Relaxed surfaces of LiV7As8 (C2/m)

Miller indices refer to the conventional cell with roughly a = 12.4 Å, b = 6.9 Å, c = 6.2 Å, beta = 90.2°. A slab's termination, or an adsorbate's site, needn't be the most stable one. Unless it was free, the lattice is the bulk crystal's, which may come from another functional.

A (001) slab (16 As, 2 Li and 14 V atoms, net moment 4.4 μB), relaxed in r2SCAN with the first 12 atoms held:
32
Lattice="6.9192 0 0 -3.4596 6.1778 0 0 0 25.8662" pbc="T T F"
Li 0 0.026 11.396
V 3.46 0.026 11.396
V 0 3.079 11.388
V 3.46 3.15 11.404
As 1.75 1.606 12.436
As 5.169 1.606 12.436
As 0 4.664 13.43
As 3.46 4.669 13.462
V 1.759 0.038 14.471
V 5.16 0.038 14.471
V -1.73 3.127 14.471
V 1.73 3.127 14.471
As 0 4.65 7.269
As 3.46 4.651 7.287
V -1.736 3.184 8.424
V 1.736 3.184 8.424
V -1.71 6.121 8.411
V 1.71 6.121 8.411
As 0 1.575 9.188
As 3.46 1.564 9.288
As -1.71 4.627 10.398
As 1.71 4.627 10.398
As 0 1.558 15.503
As 3.46 1.581 15.461
As -1.686 4.679 16.571
As 1.686 4.679 16.571
V 3.46 3.119 17.364
V 3.46 0.163 17.506
V 0 2.985 17.485
Li 0 0.045 17.724
As 1.792 1.724 18.574
As 5.127 1.724 18.574

A (021) slab (32 As, 4 Li and 28 V atoms, net moment 7.5 μB), relaxed in r2SCAN:
64
Lattice="9.3615 0 0 -1.2417 9.3128 0 0 0 25.6351" pbc="T T F"
As 1.001 1.283 7.335
As 7.757 3.524 7.291
As 4.984 6.076 7.289
As 2.358 8.296 7.361
Li 5.263 3.586 7.975
V 8.078 1.242 8.408
V 0.568 3.534 8.435
V 7.206 5.734 8.362
V 2.64 6.027 8.369
V 0.057 8.311 8.412
V 3.227 1.257 8.487
V 4.623 8.201 8.464
As 0.228 5.902 9.127
As 5.634 1.266 9.229
As 2.971 3.647 9.228
As 7.022 8.188 9.224
As 6.273 4.717 10.304
As 2.256 0.137 10.377
As 8.949 2.42 10.375
As 3.666 7.083 10.371
V 4.574 0.1 11.341
V 9.245 0.091 11.306
V 6.608 2.411 11.339
V 1.936 2.458 11.329
V 8.645 4.785 11.325
Li 1.276 7.064 11.264
V 6.013 7.066 11.309
V 3.948 4.764 11.356
As 6.896 0.079 12.295
As 4.257 2.448 12.303
As 1.589 4.755 12.322
As 8.31 7.102 12.316
As 0.901 1.293 13.319
As 7.622 3.64 13.313
As 4.954 5.948 13.332
As 2.315 8.316 13.341
V 3.198 1.33 14.326
V 0.566 3.61 14.31
V 5.263 3.632 14.279
V 7.275 5.938 14.306
V 2.603 5.984 14.296
V -0.034 8.305 14.329
V 4.637 8.296 14.294
Li 7.934 1.332 14.371
As 5.545 1.312 15.264
As 2.937 3.678 15.331
As 0.262 5.976 15.26
As 6.955 8.259 15.258
As 2.189 0.207 16.411
As 6.239 4.748 16.407
As 3.577 7.129 16.407
As 8.982 2.494 16.508
V 5.983 7.139 17.148
V 9.154 0.085 17.223
V 4.587 0.195 17.171
V 8.643 4.862 17.2
V 1.133 7.154 17.227
V 6.571 2.368 17.266
V 2.005 2.661 17.273
Li 3.948 4.809 17.66
As 6.853 0.1 18.274
As 4.226 2.32 18.346
As 1.454 4.872 18.344
As 8.21 7.112 18.3

A (20-1) slab (24 As, 3 Li and 21 V atoms, net moment 6.5 μB), relaxed in r2SCAN with the first 16 atoms held:
48
Lattice="6.9192 0 0 -3.4596 8.6987 0 0 0 26.1858" pbc="T T F"
As -1.75 4.711 11.648
As 1.75 4.711 11.648
V 0 6.495 11.948
V 1.759 2.165 11.978
V 5.16 2.165 11.978
V 3.46 6.534 12.009
As -1.71 8.317 12.309
As 1.71 8.317 12.309
As 0 2.546 13.786
As 3.46 2.527 13.812
Li 0 0 14.162
V 3.46 0 14.162
V -1.73 4.349 14.162
V 1.73 4.349 14.162
As 0 6.172 14.512
As 3.46 6.153 14.538
As 1.682 0.211 7.208
As 5.237 0.211 7.208
V 3.46 1.967 7.722
As 1.783 3.864 7.668
As 5.136 3.864 7.668
V 0 2.012 7.79
V -1.747 6.393 7.773
V 1.747 6.393 7.773
As 0 6.881 9.433
As 3.46 6.833 9.466
Li 0 4.329 9.659
V 3.46 4.298 9.744
V -1.734 8.69 9.784
V 1.734 8.69 9.784
As 0 1.796 10.187
As 3.46 1.79 10.164
As 1.742 0.373 15.967
As 5.177 0.373 15.967
V 0 2.152 16.306
V 3.46 2.175 16.385
V -1.705 6.521 16.402
V 1.705 6.521 16.402
As 1.746 3.976 16.667
As 5.173 3.976 16.667
V 0 4.457 18.267
As 0 6.949 18.317
As 3.46 6.977 18.291
V 1.7 0.188 18.353
V 5.219 0.188 18.353
Li 3.46 4.398 18.618
As 0 1.966 18.895
As 3.46 1.8 18.997

A (11-1) slab (48 As, 6 Li and 42 V atoms, net moment 4.1 μB), relaxed in r2SCAN:
96
Lattice="9.3615 0 0 -3.7987 13.0227 0 0 0 27.4975" pbc="T T F"
As 5.78 10.548 7.339
Li 0.278 0.009 7.35
As 3.17 4.118 7.514
As 4.749 6.895 8.015
As 2.614 0.368 8.306
V 5.447 4.396 8.491
As -0.968 8.469 8.466
V -1.266 11.009 8.466
As 5.708 1.952 8.554
V 1.08 4.411 8.603
V 3.725 10.988 8.604
As -1.36 4.764 8.687
As 1.286 11.416 8.845
V 6.859 6.795 9.04
V 5.922 9.133 9.303
V 3.353 2.451 9.406
V 7.944 2.417 9.521
As 1.929 6.452 9.512
V 1.315 8.99 9.492
As 4.6 12.966 9.62
As 1.03 2.778 10.346
As 3.708 9.334 10.355
V 1.418 0.301 10.537
V 6.026 0.295 10.482
V -0.378 6.725 10.518
V 4.229 6.839 10.506
As 4.455 4.305 10.735
As -2.201 10.775 10.73
As 6.569 7.418 11.349
As 3.76 0.827 11.398
Li 6.868 4.772 11.411
Li 0.234 11.253 11.387
V 2.11 4.792 11.525
V 4.837 11.3 11.566
As 7.083 2.212 11.799
As 0.471 8.717 11.794
As -0.2 5.197 12.479
As 2.537 11.744 12.486
V 0.11 2.667 12.676
V 4.801 2.729 12.678
V 2.848 9.213 12.697
As 0.392 0.171 12.848
As 3.181 6.709 12.826
V -1.8 9.287 12.783
As 2.444 3.16 13.534
As 5.214 9.681 13.552
V 2.745 0.641 13.749
V 7.425 0.641 13.749
V 0.845 7.153 13.749
V 5.526 7.153 13.749
As 5.838 4.624 13.945
As -0.753 11.145 13.964
As 5.098 1.111 14.65
V 3.491 5.019 14.714
As -1.491 7.596 14.672
V -1.158 5.092 14.801
V -3.111 11.577 14.819
V 1.581 11.638 14.822
As 8.515 2.561 15.011
As 1.89 9.109 15.018
As 1.22 5.588 15.703
As 3.969 12.093 15.699
V 6.215 3.006 15.932
V -0.419 9.513 15.973
As 1.729 0.455 16.099
Li 1.457 3.052 16.111
As 4.483 6.887 16.149
Li 4.184 9.534 16.087
As 3.892 3.531 16.768
As -2.764 10 16.762
V 4.071 0.982 16.96
V 8.825 0.988 17.016
V 6.823 7.466 16.991
V 2.069 7.58 16.979
As 7.344 4.972 17.143
As 0.66 11.528 17.152
As 6.452 1.339 17.877
V 0.375 5.315 18.006
As -0.239 7.853 17.985
V 3.108 11.888 17.977
V -1.662 11.854 18.091
V 5.129 5.172 18.195
V 4.193 7.51 18.457
As 0.404 2.89 18.652
As 3.05 9.541 18.811
V 7.327 3.318 18.894
V 0.611 9.894 18.894
As 5.344 12.354 18.944
V 2.957 3.296 19.032
As 2.659 5.837 19.032
V 5.605 9.91 19.006
As 2.875 0.915 19.191
As 6.303 7.41 19.483
As -1.479 10.188 19.984
Li 5.211 1.273 20.147
As 5.272 3.757 20.159

A (110) slab (32 As, 4 Li and 28 V atoms, net moment 11.4 μB), relaxed in r2SCAN:
64
Lattice="9.3615 0 0 1.3153 9.3027 0 0 0 26.634" pbc="T T F"
Li 0.079 0.265 7.386
V 6.234 9.059 7.614
As 7.049 0.714 7.927
As 6.318 6.727 7.9
As 1.004 2.498 8.084
As 3.219 5.215 8.145
V 8.044 2.84 8.932
V 4.048 7.438 8.894
V 8.564 7.631 8.892
V 3.203 3.03 8.986
As 9.016 5.095 9.429
As 3.547 0.489 9.461
As 5.591 3.55 9.472
As 1.594 8.134 9.467
V 1.196 1.115 10.222
V 6.667 5.667 10.241
V 5.889 1.138 10.256
V 1.948 5.752 10.308
As 7.597 8.001 11.026
As 8.253 1.736 11.075
As 2.24 3.355 11.114
As 4.34 6.385 11.074
V 9.215 4.005 11.758
V 5.214 8.649 11.788
V 9.942 8.583 11.837
V 4.602 3.932 11.851
As 6.891 4.619 12.548
As 2.861 9.284 12.537
As 4.928 1.522 12.557
As 0.915 6.171 12.566
V 7.232 2.214 13.335
V 3.22 6.86 13.299
Li 7.879 6.88 13.275
Li 2.573 2.195 13.359
As 9.537 2.904 14.068
As 3.561 4.455 14.086
As 5.525 7.552 14.077
As 8.906 9.093 14.097
V 5.239 0.426 14.846
V 0.511 0.492 14.797
V 5.85 5.143 14.783
V 1.238 5.07 14.876
As 8.212 5.72 15.52
As 2.855 1.073 15.608
As 6.113 2.689 15.56
As 2.2 7.338 15.559
V 8.504 3.323 16.326
V 3.785 3.407 16.393
V 4.564 7.937 16.378
V 9.257 7.96 16.412
As 8.859 0.94 17.167
As 1.437 3.979 17.205
As 4.861 5.524 17.162
As 6.905 8.585 17.173
V 7.25 6.045 17.648
V 1.888 1.444 17.742
V 6.404 1.636 17.74
V 2.408 6.235 17.702
As 7.234 3.859 18.489
As 9.449 6.576 18.55
As 4.135 2.348 18.734
As 3.404 8.361 18.707
V 4.219 0.015 19.02
Li 10.374 8.81 19.248
